Relaxed surfaces of HfSr2Si8O20 (I422)

Miller indices refer to the conventional cell with roughly a = 7.3 Å, c = 15.2 Å. A slab's termination, or an adsorbate's site, needn't be the most stable one. Unless it was free, the lattice is the bulk crystal's, which may come from another functional.

A (001) slab (4 Hf, 80 O, 32 Si and 8 Sr atoms), relaxed in r2SCAN with the first 54 atoms held:
124
Lattice="7.3344 0 0 0 14.6687 0 0 0 30.4392" pbc="T T F"
Si 1.78 1.367 13.023
Si 5.968 1.78 13.023
Si 1.367 5.554 13.023
Si 5.554 5.968 13.023
Si 1.78 8.701 13.023
Si 5.968 9.114 13.023
Si 1.367 12.889 13.023
Si 5.554 13.302 13.023
O 5.48 0.251 13.338
O 0.251 1.855 13.338
O 7.083 5.48 13.338
O 1.855 7.083 13.338
O 5.48 7.586 13.338
O 0.251 9.189 13.338
O 7.083 12.814 13.338
O 1.855 14.418 13.338
O 2.835 2.004 14.018
O 5.331 2.835 14.018
O 2.004 4.499 14.018
O 4.499 5.331 14.018
O 2.835 9.338 14.018
O 5.331 10.17 14.018
O 2.004 11.834 14.018
O 4.499 12.665 14.018
Sr 3.667 0 15.22
Sr 0 3.667 15.22
Hf 3.667 3.667 15.22
Sr 3.667 7.334 15.22
Sr 0 11.002 15.22
Hf 3.667 11.002 15.22
O 4.499 2.004 16.422
O 2.004 2.835 16.422
O 5.331 4.499 16.422
O 2.835 5.331 16.422
O 4.499 9.338 16.422
O 2.004 10.17 16.422
O 5.331 11.834 16.422
O 2.835 12.665 16.422
O 1.855 0.251 17.101
O 7.083 1.855 17.101
O 0.251 5.48 17.101
O 5.48 7.083 17.101
O 1.855 7.586 17.101
O 7.083 9.189 17.101
O 0.251 12.814 17.101
O 5.48 14.418 17.101
Si 5.554 1.367 17.416
Si 1.367 1.78 17.416
Si 5.968 5.554 17.416
Si 1.78 5.968 17.416
Si 5.554 8.701 17.416
Si 1.367 9.114 17.416
Si 5.968 12.889 17.416
Si 1.78 13.302 17.416
Sr 7.042 4.282 7.902
Sr 4.294 7.918 7.9
Hf 7.293 14.614 8.486
O 5.434 5.949 8.581
O 6.352 1.779 8.686
O 1.215 5.653 8.698
O 6.122 8.98 8.75
O 2.199 8.226 8.765
O 1.605 0.899 8.947
O 0.905 13.002 8.866
O 5.586 13.939 9.079
O 3.873 2.062 9.567
O 3.392 12.6 9.557
O 1.519 3.35 9.652
O 1.522 10.663 9.714
O 5.828 11.432 9.707
Si 2.298 1.965 9.932
Si 5.424 2.303 9.923
O 5.805 3.873 9.939
Si 1.881 4.961 9.933
Si 2.349 9.269 9.921
O 3.916 9.731 9.874
Si 5.542 9.834 9.927
Si 1.859 12.201 9.919
O 3.471 4.984 9.967
Si 5.019 5.312 9.98
Si 4.947 12.734 9.967
O 5.806 1.804 11.398
O 1.424 5.288 11.439
O 5.362 5.94 11.413
O 2.05 8.812 11.449
O 1.546 12.694 11.427
O 2.116 1.546 11.463
O 5.899 9.428 11.454
O 5.118 13.167 11.496
O 2.217 13.167 18.943
O 5.219 1.546 18.976
O 1.529 1.804 19.042
O 5.91 5.288 19
O 1.972 5.94 19.026
O 5.285 8.812 18.99
O 1.435 9.428 18.985
O 5.789 12.694 19.013
Si 5.037 1.965 20.508
Si 1.911 2.303 20.516
O 1.529 3.873 20.5
O 3.863 4.984 20.472
Si 5.454 4.961 20.506
Si 2.315 5.312 20.459
Si 4.985 9.269 20.518
Si 1.792 9.834 20.512
Si 5.475 12.201 20.52
Si 2.388 12.734 20.472
O 3.418 9.731 20.565
O 5.812 10.663 20.725
O 1.506 11.432 20.733
O 5.816 3.35 20.787
O 3.462 2.062 20.873
O 3.942 12.6 20.882
O 1.748 13.939 21.36
O 5.73 0.899 21.492
O 6.429 13.002 21.573
O 6.12 5.653 21.742
O 5.135 8.226 21.674
O 1.212 8.98 21.689
O 0.983 1.779 21.753
O 1.9 5.949 21.859
Hf 0.042 14.614 21.954
Sr 0.293 4.282 22.538
Sr 3.041 7.918 22.539

A (001) slab (2 Hf, 40 O, 16 Si and 4 Sr atoms), relaxed in r2SCAN with the first 27 atoms held:
62
Lattice="7.3344 0 0 0 7.3344 0 0 0 29.2373" pbc="T T F"
Si 1.78 1.367 13.023
Si 5.968 1.78 13.023
Si 1.367 5.554 13.023
Si 5.554 5.968 13.023
O 5.48 0.251 13.338
O 0.251 1.855 13.338
O 7.083 5.48 13.338
O 1.855 7.083 13.338
O 2.835 2.004 14.018
O 5.331 2.835 14.018
O 2.004 4.499 14.018
O 4.499 5.331 14.018
Sr 3.667 0 15.22
Sr 0 3.667 15.22
Hf 3.667 3.667 15.22
O 4.499 2.004 16.422
O 2.004 2.835 16.422
O 5.331 4.499 16.422
O 2.835 5.331 16.422
O 1.855 0.251 17.101
O 7.083 1.855 17.101
O 0.251 5.48 17.101
O 5.48 7.083 17.101
Si 5.554 1.367 17.416
Si 1.367 1.78 17.416
Si 5.968 5.554 17.416
Si 1.78 5.968 17.416
Sr 3.667 0 7.367
Sr 0 3.667 7.367
Hf 0 0 8.455
O 1.822 0.805 8.85
O 6.53 1.822 8.85
O 0.805 5.512 8.85
O 5.512 6.53 8.85
O 3.997 1.817 9.541
O 1.817 3.338 9.541
O 5.517 3.997 9.541
O 3.338 5.517 9.541
Si 2.408 1.867 9.911
Si 5.467 2.408 9.911
Si 1.867 4.926 9.911
Si 4.926 5.467 9.911
O 2.1 1.543 11.43
O 5.791 2.1 11.43
O 1.543 5.235 11.43
O 5.235 5.791 11.43
O 5.277 1.655 18.949
O 1.655 2.058 18.949
O 5.68 5.277 18.949
O 2.058 5.68 18.949
Si 5.106 1.979 20.545
Si 1.979 2.229 20.545
Si 5.355 5.106 20.545
Si 2.229 5.355 20.545
O 3.518 1.8 20.821
O 5.534 3.518 20.821
O 1.8 3.817 20.821
O 3.817 5.534 20.821
O 6.057 0.99 21.433
O 0.99 1.277 21.433
O 6.344 6.057 21.433
O 1.277 6.344 21.433

A (101) slab (2 Hf, 40 O, 16 Si and 4 Sr atoms), relaxed in r2SCAN with the first 30 atoms held:
62
Lattice="7.3344 0 0 -3.6672 8.3662 0 0 0 29.5555" pbc="T T F"
O 0.832 0.351 11.968
O -1.855 5.178 12.191
O 3.416 0.896 12.399
Si 5.034 1.147 12.605
O 1.855 4.958 12.643
Si 1.887 0.966 12.976
O 5.263 2.68 13.028
Sr 3.667 6.759 13.242
O 1.595 2.471 13.456
Si -1.78 4.185 13.507
O 5.522 0.194 13.841
Si 1.367 4.004 13.879
O -0.251 4.255 14.084
O -1.855 8.34 14.292
O 4.499 4.8 14.516
O 2.004 4.436 15.263
Si 1.78 8.134 15.433
O 2.835 6.961 15.57
O 0.251 7.637 15.734
Si -1.367 7.953 15.805
O 5.739 1.073 16.324
O -2.004 6.596 16.317
Sr 0 5.151 16.538
Hf 3.667 5.151 16.538
O 2.072 0.864 16.752
O 5.331 3.706 16.759
Si 5.968 2.35 17.271
O 0.251 2.666 17.342
O 2.835 3.342 17.506
Si 1.78 2.168 17.643
O 1.421 3.296 7.825
O 6.203 1.231 8.91
Si 5.396 2.634 8.889
O 3.807 2.274 8.959
Si 2.124 2.718 9.058
O 1.616 1.199 9.588
O -1.637 3.932 9.837
Sr 0.052 8.226 9.847
O -2.033 6.736 10.026
Hf 0.067 0.009 10.168
O 2.161 3.758 10.373
Si -1.399 5.362 10.619
O 0.224 5.654 10.607
O 2.659 6.501 10.636
Si 1.767 5.186 10.998
O 5.69 0.662 11.245
O 2.018 5.899 17.707
O 4.475 5.559 18.605
O 5.472 1.954 18.744
O -0.223 5.821 18.946
O 1.815 1.644 19.178
Si 1.465 6.224 19.203
Si -1.687 6.352 19.223
O 1.29 7.832 19.377
Si 5.497 0.872 19.99
O -1.789 7.589 20.172
O 7.041 0.584 20.375
O 1.997 5.371 20.394
Si 1.29 0.763 20.472
Sr 3.126 3.308 20.701
O 4.656 1.531 21.145
O 1.847 1.505 21.731

A (110) slab (2 Hf, 40 O, 16 Si and 4 Sr atoms), relaxed in r2SCAN with the first 25 atoms held:
62
Lattice="9.1346 0 0 -3.2457 8.5385 0 0 0 25.4171" pbc="T T F"
O 1.991 0.77 10.809
O 3.898 7.768 10.809
O 4.567 0 11.06
Si 3.49 1.19 11.105
Si 2.399 7.348 11.105
Hf 0 0 11.397
Si -0.127 3.685 11.689
O -1.623 4.269 11.734
Si 6.016 4.854 11.689
O 0.012 2.135 11.985
O 5.876 6.403 11.985
O 3.648 1.975 12.531
O 2.241 6.563 12.531
O 5.137 4.135 12.886
O 0.752 4.404 12.886
O 7.811 0.198 13.162
O -1.922 8.34 13.162
Si 4.587 2.782 13.622
Si 1.302 5.757 13.622
O 5.848 1.857 13.99
Sr 1.472 2.135 13.99
Sr 4.417 6.404 13.99
O 0.041 6.681 13.99
Si 7.16 1.007 14.358
Si -1.271 7.532 14.358
O 4.497 3.723 7.925
O 1.392 4.815 7.925
O 2.224 0.195 7.974
O 3.665 8.344 7.974
Sr 1.679 2.456 8.467
Sr 4.209 6.083 8.467
Si 7.229 0.815 9.095
Si -1.34 7.723 9.095
Si 5.018 3.117 9.266
Si 0.871 5.422 9.266
O 6.245 2.057 9.354
O -0.356 6.482 9.354
O 8.659 1.2 9.644
O -2.77 7.338 9.644
O 3.769 2.306 9.966
O 2.12 6.233 9.966
O 0.538 4.141 10.266
O 5.351 4.398 10.266
O 3.569 3.059 14.801
O 2.32 5.479 14.801
O 8.287 1.961 15.011
O -2.398 6.577 15.011
O 2.501 0.217 15.477
O 3.388 8.321 15.477
O -1.623 4.269 15.943
O 0.994 3.543 16.106
O 4.895 4.995 16.106
Si -0.623 3.037 16.397
Hf 2.944 4.269 16.377
Si 6.512 5.502 16.397
Si 3.295 0.873 16.69
Si 2.593 7.665 16.69
O 4.567 0 17.105
O 3.175 2.293 17.276
O 2.714 6.246 17.276
O 8.215 2.203 17.654
O -2.326 6.335 17.654
